Relaxed crystal structures

Ir3Pt2P2 (P63/mmc), relaxed in r2SCAN+rVV10:
{"group": "P6_3/mmc", "cell": {"a": 3.834, "c": 16.688}, "sites": [["Ir", "2c", "1/3", "2/3", 0.25], ["Ir", "4e", 0, 0, 0.1508], ["Pt", "4f", "1/3", "2/3", 0.5483], ["P", "4f", "1/3", "2/3", 0.1101]]}

Ir3Pt2P2 (Cmcm), relaxed in r2SCAN+rVV10:
{"group": "Cmcm", "cell": {"a": 3.913, "b": 26.416, "c": 3.925}, "sites": [["Pt", "4c", 0, 0.0397, 0.25], ["Pt", "4c", 0, 0.458, 0.25], ["Ir", "4c", 0, 0.1454, 0.25], ["Ir", "4c", 0, 0.3535, 0.25], ["Ir", "4c", 0, 0.2496, 0.25], ["P", "4c", 0, 0.9045, 0.25], ["P", "4c", 0, 0.6981, 0.25]]}

Ir3Pt2P2 (C2/c), relaxed in r2SCAN+rVV10:
{"group": "C2/c", "cell": {"a": 12.455, "b": 6.276, "c": 5.336, "beta": 103.43}, "sites": [["Ir", "8f", 0.0938, 0.0662, 0.433], ["Pt", "8f", 0.2126, 0.6081, 0.2403], ["Ir", "4e", 0, 0.4806, 0.25], ["P", "8f", 0.1114, 0.2796, 0.0459]]}

Ir3Pt2P2 (Pmmm), relaxed in r2SCAN+rVV10:
{"group": "Pmmm", "cell": {"a": 3.921, "b": 3.902, "c": 26.53}, "sites": [["P", "1a", 0, 0, 0], ["Pt", "2s", 0.5, 0, 0.0542], ["Pt", "2r", 0, 0.5, 0.0531], ["Pt", "2q", 0, 0, 0.1336], ["Pt", "2t", 0.5, 0.5, 0.136], ["Ir", "2q", 0, 0, 0.2391], ["Ir", "2t", 0.5, 0.5, 0.2401], ["Ir", "2q", 0, 0, 0.3433], ["Ir", "2t", 0.5, 0.5, 0.3438], ["Ir", "2q", 0, 0, 0.4477], ["Ir", "2t", 0.5, 0.5, 0.4479], ["P", "2s", 0.5, 0, 0.1894], ["P", "2r", 0, 0.5, 0.292], ["P", "2s", 0.5, 0, 0.3959], ["P", "1g", 0, 0.5, 0.5]]}

Ir3Pt2P2 (P4/nmm), relaxed in r2SCAN+rVV10:
{"group": "P4/nmm", "origin": 1, "cell": {"a": 3.926, "c": 26.324}, "sites": [["Pt", "2a", 0, 0, 0], ["Ir", "4f", 0, 0, 0.1064], ["Ir", "4f", 0, 0, 0.2115], ["Ir", "4f", 0, 0, 0.316], ["Pt", "4f", 0, 0, 0.4214], ["Pt", "2c", 0, 0.5, 0.5016], ["P", "2c", 0, 0.5, 0.059], ["P", "2c", 0, 0.5, 0.8396], ["P", "2c", 0, 0.5, 0.2639], ["P", "2c", 0, 0.5, 0.6335]]}

Ir3Pt2P2 (R-3m), relaxed in r2SCAN+rVV10:
{"group": "R-3m", "cell": {"a": 3.952, "c": 45.857}, "sites": [["Pt", "6c", 0, 0, 0.046], ["Pt", "6c", 0, 0, 0.3471], ["Ir", "6c", 0, 0, 0.1493], ["Ir", "6c", 0, 0, 0.253], ["Ir", "6c", 0, 0, 0.4485], ["P", "6c", 0, 0, 0.2009], ["P", "6c", 0, 0, 0.3975]]}

Ir3Pt2P2 (P4/nmm), relaxed in r2SCAN+rVV10:
{"group": "P4/nmm", "origin": 1, "cell": {"a": 3.897, "c": 13.703}, "sites": [["Ir", "2a", 0, 0, 0], ["Ir", "4f", 0, 0, 0.2018], ["Pt", "4f", 0, 0, 0.4051], ["P", "2c", 0, 0.5, 0.101], ["P", "2c", 0, 0.5, 0.6987]]}

Ir3Pt2P2 (C2/m), relaxed in r2SCAN+rVV10:
{"group": "C2/m", "cell": {"a": 5.527, "b": 5.534, "c": 13.503, "beta": 95.94}, "sites": [["Ir", "4g", 0, 0.2501, 0], ["Ir", "8j", 0.0512, 0.2499, 0.2053], ["Pt", "8j", 0.0996, 0.2498, 0.4117], ["P", "4i", 0.2756, 0, 0.1025], ["P", "4i", 0.8261, 0, 0.3054]]}

Ir3Pt2P2 (Pmmn), relaxed in r2SCAN+rVV10:
{"group": "Pmmn", "origin": 1, "cell": {"a": 3.905, "b": 3.923, "c": 26.496}, "sites": [["Ir", "2a", 0, 0, 0.0009], ["Pt", "2a", 0, 0, 0.1062], ["Pt", "2a", 0, 0, 0.8964], ["P", "2b", 0, 0.5, 0.0507], ["Pt", "2b", 0, 0.5, 0.1852], ["Pt", "2b", 0, 0.5, 0.8127], ["Ir", "2b", 0, 0.5, 0.2909], ["Ir", "2b", 0, 0.5, 0.7081], ["Ir", "2b", 0, 0.5, 0.3954], ["Ir", "2b", 0, 0.5, 0.6039], ["Ir", "2b", 0, 0.5, 0.4996], ["P", "2a", 0, 0, 0.241], ["P", "2a", 0, 0, 0.6562], ["P", "2a", 0, 0, 0.4479]]}

Ir3Pt2P2 (Cmcm), relaxed in r2SCAN+rVV10:
{"group": "Cmcm", "cell": {"a": 3.876, "b": 26.441, "c": 4.008}, "sites": [["Ir", "4c", 0, 0.0417, 0.25], ["Ir", "4c", 0, 0.4651, 0.25], ["Pt", "4c", 0, 0.1464, 0.25], ["Pt", "4c", 0, 0.3578, 0.25], ["Ir", "4c", 0, 0.2518, 0.25], ["P", "4c", 0, 0.9157, 0.25], ["P", "4c", 0, 0.7007, 0.25]]}

Ir3Pt2P2 (I41/amd), relaxed in r2SCAN+rVV10:
{"group": "I4_1/amd", "origin": 1, "cell": {"a": 3.92, "c": 52.811}, "sites": [["Ir", "4a", 0, 0, 0], ["Ir", "4b", 0, 0, 0.5], ["Ir", "8e", 0, 0, 0.0522], ["Ir", "8e", 0, 0, 0.4481], ["Pt", "8e", 0, 0, 0.1051], ["Pt", "8e", 0, 0, 0.3959], ["P", "8e", 0, 0, 0.2759], ["P", "8e", 0, 0, 0.1727]]}
